Relaxed structures: KNa2Cu3P2

In KNa2Cu3P2, one Cu atom in 12 was replaced by Zn, Pd or Ag. All runs used one cell of 32 atoms, in which the atoms and the lattice relaxed.

KNa2Cu3P2 (R-3m), relaxed in optPBE-vdW (VASP):
{"group": "R-3m", "cell": {"a": 5.348, "c": 19.435}, "sites": [["Cu", "9d", 0, 0.5, 0.5], ["K", "3a", 0, 0, 0], ["Na", "6c", 0, 0, 0.4101], ["P", "6c", 0, 0, 0.253]]}

KNa2Cu3P2 (R-3m), relaxed in r2SCAN+rVV10 (our DFT code):
{"group": "R-3m", "cell": {"a": 5.231, "c": 19.342}, "sites": [["Cu", "9d", 0, 0.5, 0.5], ["K", "3a", 0, 0, 0], ["Na", "6c", 0, 0, 0.4099], ["P", "6c", 0, 0, 0.2521]]}

KNa2Cu3P2 (R-3m), relaxed in PBE0 (our DFT code):
{"group": "R-3m", "cell": {"a": 5.345, "c": 19.452}, "sites": [["Cu", "9d", 0, 0.5, 0.5], ["K", "3a", 0, 0, 0], ["Na", "6c", 0, 0, 0.4079], ["P", "6c", 0, 0, 0.251]]}

KNa2Cu3P2 (R-3m), relaxed in HSE06 (our DFT code):
{"group": "R-3m", "cell": {"a": 5.346, "c": 19.472}, "sites": [["Cu", "9d", 0, 0.5, 0.5], ["K", "3a", 0, 0, 0], ["Na", "6c", 0, 0, 0.408], ["P", "6c", 0, 0, 0.2511]]}

Zn substituting for Cu in KNa2Cu3P2 (R-3m), 1 in 12, relaxed in r2SCAN (our DFT code):
{"group": "C2/m", "cell": {"a": 14.298, "b": 10.566, "c": 8.886, "beta": 111.7}, "sites": [["Cu", "2a", 0, 0, 0], ["Cu", "4f", 0.25, 0.25, 0.5], ["Cu", "8j", 0.1242, 0.1254, 0.2498], ["Cu", "8j", 0.1246, 0.3751, 0.2511], ["K", "4h", 0, 0.2483, 0.5], ["K", "4i", 0.2489, 0, 0.0008], ["Na", "4i", 0.1598, 0, 0.59], ["Na", "4i", 0.1649, 0.5, 0.5916], ["Na", "8j", 0.0917, 0.2454, 0.909], ["P", "4i", 0.0017, 0, 0.7483], ["P", "4i", 0.0021, 0.5, 0.7442], ["P", "8j", 0.2497, 0.2491, 0.7522], ["Zn", "2b", 0, 0.5, 0]]}

Zn substituting for Cu in KNa2Cu3P2 (R-3m), 1 in 12, relaxed in PBEsol (our DFT code):
{"group": "C2/m", "cell": {"a": 14.172, "b": 10.523, "c": 8.821, "beta": 111.42}, "sites": [["Cu", "2a", 0, 0, 0], ["Cu", "4f", 0.25, 0.25, 0.5], ["Cu", "8j", 0.1242, 0.1254, 0.2497], ["Cu", "8j", 0.1244, 0.375, 0.2515], ["K", "4h", 0, 0.248, 0.5], ["K", "4i", 0.2487, 0, 0.0006], ["Na", "4i", 0.1605, 0, 0.5894], ["Na", "4i", 0.1657, 0.5, 0.5913], ["Na", "8j", 0.0909, 0.2453, 0.9095], ["P", "4i", 0.0024, 0, 0.7476], ["P", "4i", 0.0029, 0.5, 0.7428], ["P", "8j", 0.249, 0.249, 0.753], ["Zn", "2b", 0, 0.5, 0]]}

Zn substituting for Cu in KNa2Cu3P2 (R-3m), 1 in 12, relaxed in optPBE-vdW (VASP):
{"group": "C2/m", "cell": {"a": 14.328, "b": 10.747, "c": 8.946, "beta": 110.81}, "sites": [["Cu", "2a", 0, 0, 0], ["Cu", "4f", 0.25, 0.25, 0.5], ["Cu", "8j", 0.1243, 0.1253, 0.2499], ["Cu", "8j", 0.1248, 0.375, 0.2511], ["K", "4h", 0, 0.248, 0.5], ["K", "4i", 0.2487, 0, 0.0008], ["Na", "4i", 0.1601, 0, 0.5899], ["Na", "4i", 0.1657, 0.5, 0.5915], ["Na", "8j", 0.0913, 0.2448, 0.9095], ["P", "4i", 0.0032, 0, 0.7466], ["P", "4i", 0.0037, 0.5, 0.7428], ["P", "8j", 0.248, 0.2492, 0.7539], ["Zn", "2b", 0, 0.5, 0]]}

Zn substituting for Cu in KNa2Cu3P2 (R-3m), 1 in 12, relaxed in r2SCAN+rVV10 (our DFT code):
{"group": "C2/m", "cell": {"a": 14.221, "b": 10.496, "c": 8.833, "beta": 111.77}, "sites": [["Cu", "2a", 0, 0, 0], ["Cu", "4f", 0.25, 0.25, 0.5], ["Cu", "8j", 0.1242, 0.1254, 0.2498], ["Cu", "8j", 0.1245, 0.3751, 0.2512], ["K", "4h", 0, 0.2483, 0.5], ["K", "4i", 0.2488, 0, 0.0008], ["Na", "4i", 0.1598, 0, 0.5901], ["Na", "4i", 0.1647, 0.5, 0.5917], ["Na", "8j", 0.0917, 0.2455, 0.9089], ["P", "4i", 0.0024, 0, 0.7475], ["P", "4i", 0.0029, 0.5, 0.7433], ["P", "8j", 0.2489, 0.2489, 0.753], ["Zn", "2b", 0, 0.5, 0]]}

Zn substituting for Cu in KNa2Cu3P2 (R-3m), 1 in 12, relaxed in HSE06 (our DFT code):
{"group": "C2/m", "cell": {"a": 14.359, "b": 10.732, "c": 8.955, "beta": 110.96}, "sites": [["Cu", "2a", 0, 0, 0], ["Cu", "4f", 0.25, 0.25, 0.5], ["Cu", "8j", 0.1241, 0.1255, 0.2498], ["Cu", "8j", 0.1248, 0.375, 0.2514], ["K", "4h", 0, 0.2484, 0.5], ["K", "4i", 0.2489, 0, 0.0009], ["Na", "4i", 0.1581, 0, 0.5919], ["Na", "4i", 0.1638, 0.5, 0.5933], ["Na", "8j", 0.094, 0.2449, 0.9077], ["P", "4i", 0.0014, 0, 0.7486], ["P", "4i", 0.0019, 0.5, 0.7454], ["P", "8j", 0.25, 0.2493, 0.752], ["Zn", "2b", 0, 0.5, 0]]}

Pd substituting for Cu in KNa2Cu3P2 (R-3m), 1 in 12, relaxed in r2SCAN (our DFT code):
{"group": "C2/m", "cell": {"a": 14.309, "b": 10.514, "c": 8.953, "beta": 112.11}, "sites": [["Cu", "2a", 0, 0, 0], ["Cu", "4f", 0.25, 0.25, 0.5], ["Cu", "8j", 0.1253, 0.1244, 0.2498], ["Cu", "8j", 0.1266, 0.3742, 0.2569], ["K", "4h", 0, 0.2492, 0.5], ["K", "4i", 0.2484, 0.5, 0.0014], ["Na", "4i", 0.1588, 0.5, 0.5937], ["Na", "4i", 0.1601, 0, 0.5892], ["Na", "8j", 0.0883, 0.2539, 0.9111], ["P", "4i", 0.0018, 0, 0.7506], ["P", "4i", 0.0025, 0.5, 0.2661], ["P", "8j", 0.2479, 0.2509, 0.7501], ["Pd", "2b", 0, 0.5, 0]]}

Pd substituting for Cu in KNa2Cu3P2 (R-3m), 1 in 12, relaxed in PBEsol (our DFT code):
{"group": "C2/m", "cell": {"a": 14.183, "b": 10.473, "c": 8.882, "beta": 111.83}, "sites": [["Cu", "2a", 0, 0, 0], ["Cu", "4f", 0.25, 0.25, 0.5], ["Cu", "8j", 0.1253, 0.1244, 0.2498], ["Cu", "8j", 0.1267, 0.3741, 0.2566], ["K", "4h", 0, 0.2496, 0.5], ["K", "4i", 0.2485, 0.5, 0.0014], ["Na", "4i", 0.1597, 0.5, 0.5928], ["Na", "4i", 0.1606, 0, 0.5884], ["Na", "8j", 0.0879, 0.2535, 0.9119], ["P", "4i", 0.0017, 0.5, 0.266], ["P", "4i", 0.0025, 0, 0.7498], ["P", "8j", 0.2471, 0.2511, 0.7509], ["Pd", "2b", 0, 0.5, 0]]}

Pd substituting for Cu in KNa2Cu3P2 (R-3m), 1 in 12, relaxed in optPBE-vdW (VASP):
{"group": "C2/m", "cell": {"a": 14.347, "b": 10.675, "c": 9.011, "beta": 111.32}, "sites": [["Cu", "2a", 0, 0, 0], ["Cu", "4f", 0.25, 0.25, 0.5], ["Cu", "8j", 0.1253, 0.1245, 0.2498], ["Cu", "8j", 0.1267, 0.3743, 0.2561], ["K", "4h", 0, 0.2494, 0.5], ["K", "4i", 0.2484, 0.5, 0.0012], ["Na", "4i", 0.1592, 0.5, 0.5928], ["Na", "4i", 0.1601, 0, 0.5893], ["Na", "8j", 0.0882, 0.2538, 0.9112], ["P", "4i", 0.0009, 0.5, 0.2671], ["P", "4i", 0.0033, 0, 0.7487], ["P", "8j", 0.2461, 0.251, 0.7518], ["Pd", "2b", 0, 0.5, 0]]}

Pd substituting for Cu in KNa2Cu3P2 (R-3m), 1 in 12, relaxed in r2SCAN+rVV10 (our DFT code):
{"group": "C2/m", "cell": {"a": 14.22, "b": 10.446, "c": 8.899, "beta": 112.11}, "sites": [["Cu", "2a", 0, 0, 0], ["Cu", "4f", 0.25, 0.25, 0.5], ["Cu", "8j", 0.1252, 0.1245, 0.2498], ["Cu", "8j", 0.1266, 0.3742, 0.2571], ["K", "4h", 0, 0.2491, 0.5], ["K", "4i", 0.2482, 0.5, 0.0012], ["Na", "4i", 0.1591, 0.5, 0.5938], ["Na", "4i", 0.1598, 0, 0.5892], ["Na", "8j", 0.0886, 0.2539, 0.9111], ["P", "4i", 0.0016, 0.5, 0.2668], ["P", "4i", 0.0027, 0, 0.7499], ["P", "8j", 0.2471, 0.2509, 0.7509], ["Pd", "2b", 0, 0.5, 0]]}

Ag substituting for Cu in KNa2Cu3P2 (R-3m), 1 in 12, relaxed in r2SCAN (our DFT code) (doubtful):
{"group": "C2/m", "cell": {"a": 14.32, "b": 10.554, "c": 8.986, "beta": 111.44}, "sites": [["Ag", "2b", 0, 0.5, 0], ["Cu", "2a", 0, 0, 0], ["Cu", "4f", 0.25, 0.25, 0.5], ["Cu", "8j", 0.1243, 0.1251, 0.2492], ["Cu", "8j", 0.126, 0.3743, 0.2617], ["K", "4h", 0, 0.2484, 0.5], ["K", "4i", 0.2499, 0, 0.9994], ["Na", "4i", 0.1603, 0, 0.5889], ["Na", "4i", 0.162, 0.5, 0.5958], ["Na", "8j", 0.0902, 0.2493, 0.9077], ["P", "4i", 0.0021, 0, 0.7511], ["P", "4i", 0.0022, 0.5, 0.2717], ["P", "8j", 0.2498, 0.2492, 0.7505]]}

Ag substituting for Cu in KNa2Cu3P2 (R-3m), 1 in 12, relaxed in PBEsol (our DFT code):
{"group": "C2/m", "cell": {"a": 14.203, "b": 10.507, "c": 8.911, "beta": 111.14}, "sites": [["Ag", "2b", 0, 0.5, 0], ["Cu", "2a", 0, 0, 0], ["Cu", "4f", 0.25, 0.25, 0.5], ["Cu", "8j", 0.1244, 0.125, 0.2493], ["Cu", "8j", 0.126, 0.3743, 0.261], ["K", "4h", 0, 0.2487, 0.5], ["K", "4i", 0.2497, 0, 0.9991], ["Na", "4i", 0.1608, 0, 0.5881], ["Na", "4i", 0.163, 0.5, 0.595], ["Na", "8j", 0.0896, 0.2494, 0.9088], ["P", "4i", 0.0016, 0.5, 0.2718], ["P", "4i", 0.0027, 0, 0.7502], ["P", "8j", 0.2489, 0.2494, 0.7512]]}

Ag substituting for Cu in KNa2Cu3P2 (R-3m), 1 in 12, relaxed in optPBE-vdW (VASP):
{"group": "C2/m", "cell": {"a": 14.361, "b": 10.716, "c": 9.045, "beta": 110.64}, "sites": [["Ag", "2b", 0, 0.5, 0], ["Cu", "2a", 0, 0, 0], ["Cu", "4f", 0.25, 0.25, 0.5], ["Cu", "8j", 0.1245, 0.125, 0.2492], ["Cu", "8j", 0.1261, 0.3743, 0.2609], ["K", "4h", 0, 0.2485, 0.5], ["K", "4i", 0.25, 0.5, 0.0005], ["Na", "4i", 0.1604, 0, 0.5891], ["Na", "4i", 0.1624, 0.5, 0.595], ["Na", "8j", 0.0899, 0.2492, 0.9079], ["P", "4i", 0.0008, 0.5, 0.2727], ["P", "4i", 0.0035, 0, 0.7493], ["P", "8j", 0.2479, 0.2494, 0.7521]]}

Ag substituting for Cu in KNa2Cu3P2 (R-3m), 1 in 12, relaxed in r2SCAN+rVV10 (our DFT code):
{"group": "C2/m", "cell": {"a": 14.239, "b": 10.482, "c": 8.932, "beta": 111.53}, "sites": [["Ag", "2b", 0, 0.5, 0], ["Cu", "2a", 0, 0, 0], ["Cu", "4f", 0.25, 0.25, 0.5], ["Cu", "8j", 0.1243, 0.1251, 0.2492], ["Cu", "8j", 0.1259, 0.3743, 0.2617], ["K", "4h", 0, 0.2482, 0.5], ["K", "4i", 0.25, 0.5, 0.0004], ["Na", "4i", 0.1601, 0, 0.5889], ["Na", "4i", 0.1623, 0.5, 0.5959], ["Na", "8j", 0.0904, 0.2495, 0.9078], ["P", "4i", 0.0013, 0.5, 0.2723], ["P", "4i", 0.0029, 0, 0.7503], ["P", "8j", 0.249, 0.2491, 0.7513]]}

Ag substituting for Cu in KNa2Cu3P2 (R-3m), 1 in 12, relaxed in PBE0 (our DFT code):
{"group": "C2/m", "cell": {"a": 14.369, "b": 10.709, "c": 9.041, "beta": 110.66}, "sites": [["Ag", "2b", 0, 0.5, 0], ["Cu", "2a", 0, 0, 0], ["Cu", "4f", 0.25, 0.25, 0.5], ["Cu", "8j", 0.1245, 0.1251, 0.2493], ["Cu", "8j", 0.1261, 0.3745, 0.2602], ["K", "4h", 0, 0.2492, 0.5], ["K", "4i", 0.2497, 0, 0.9995], ["Na", "4i", 0.1582, 0, 0.5917], ["Na", "4i", 0.1599, 0.5, 0.5966], ["Na", "8j", 0.0922, 0.249, 0.9053], ["P", "4i", 0.0017, 0, 0.7511], ["P", "4i", 0.0025, 0.5, 0.2701], ["P", "8j", 0.2497, 0.2495, 0.7502]]}

Ag substituting for Cu in KNa2Cu3P2 (R-3m), 1 in 12, relaxed in HSE06 (our DFT code):
{"group": "C2/m", "cell": {"a": 14.381, "b": 10.711, "c": 9.045, "beta": 110.7}, "sites": [["Ag", "2b", 0, 0.5, 0], ["Cu", "2a", 0, 0, 0], ["Cu", "4f", 0.25, 0.25, 0.5], ["Cu", "8j", 0.1245, 0.1251, 0.2493], ["Cu", "8j", 0.1261, 0.3745, 0.2602], ["K", "4h", 0, 0.2492, 0.5], ["K", "4i", 0.2497, 0, 0.9995], ["Na", "4i", 0.1583, 0, 0.5916], ["Na", "4i", 0.1599, 0.5, 0.5965], ["Na", "8j", 0.0921, 0.249, 0.9054], ["P", "4i", 0.0017, 0, 0.7511], ["P", "4i", 0.0025, 0.5, 0.2701], ["P", "8j", 0.2497, 0.2495, 0.7502]]}
